RbCaAt3 (P63/mmc)

RbCaAt3 was built from CsCaAt3 (P63/mmc; itself a constructed crystal) by replacing Cs by Rb.

We optimised the atoms and lattice with plane-wave r2SCAN in our DFT code, keeping the symmetry. We then ran the hybrid HSE06 (VASP) on the result. For comparison we relaxed it with PBEsol (our DFT code).

Computing times, on virtual CPUs of a shared AMD EPYC server
Method | k-points | One run
r2SCAN (our DFT code) | 3×3×3 | 58 s on 2 CPUs
PBEsol (our DFT code) | 3×3×3 | 53 s on 1 CPU
r2SCAN+D3(BJ)-ATM (our DFT code) | 3×3×3 | 26 s on 2 CPUs
HLE17 (VASP) | 3×3×3 | not given
HSE06 (VASP) | 2×2×2 | not given
DD-r2SCANH (VASP) | 2×2×2 | not given
One run is the wall time to compute the 10-atom cell from scratch, at fixed geometry with those k-points, plus any analysis of its bands, orbitals and charges, which differs between methods. One run of DD-r2SCANH (VASP) leaves out the run for its permittivity.

Spin-orbit coupling splits the 6p bands of At by 2 eV or more, so the gaps, masses and densities of states of a method without it are rough.

Property | Method and value
Band gap (eV) | r2SCAN gives 3.03, HSE06 gives 3.30, PBEsol gives 2.32
Formation energy (eV/atom) | r2SCAN gives −1.804, PBEsol gives −1.499
Volume per atom (Å³) | r2SCAN gives 49.81, PBEsol gives 46.96
Harmonic-mean electron mass (m_e) | r2SCAN gives 0.275, PBEsol gives 0.237
Harmonic-mean hole mass (m_e) | r2SCAN gives 0.88, PBEsol gives 0.77

In r2SCAN the gap is direct; the valence edge is mainly At p. HLE17 in the program VASP disagrees on the harmonic-mean electron mass, giving 1.065 m_e. The hybrid DD-r2SCANH in the program VASP disagrees on the band gap, giving 4.49 eV.

At 0 K, r2SCAN finds a vibration that is very soft or unstable.

The crystal is hexagonal (P63/mmc). Its primitive cell in extended XYZ format, in Å:
10
Lattice="8.6454 0 0 -4.3227 7.4871 0 0 0 7.6956" pbc="T T T"
Ca 0 0 3.848
Ca 0 0 0
Rb 0 4.991 5.772
Rb 4.323 2.496 1.924
At 4.323 4.916 5.772
At 0 2.571 1.924
At -2.096 6.202 1.924
At 6.419 1.285 5.772
At 2.226 1.285 5.772
At 2.096 6.202 1.924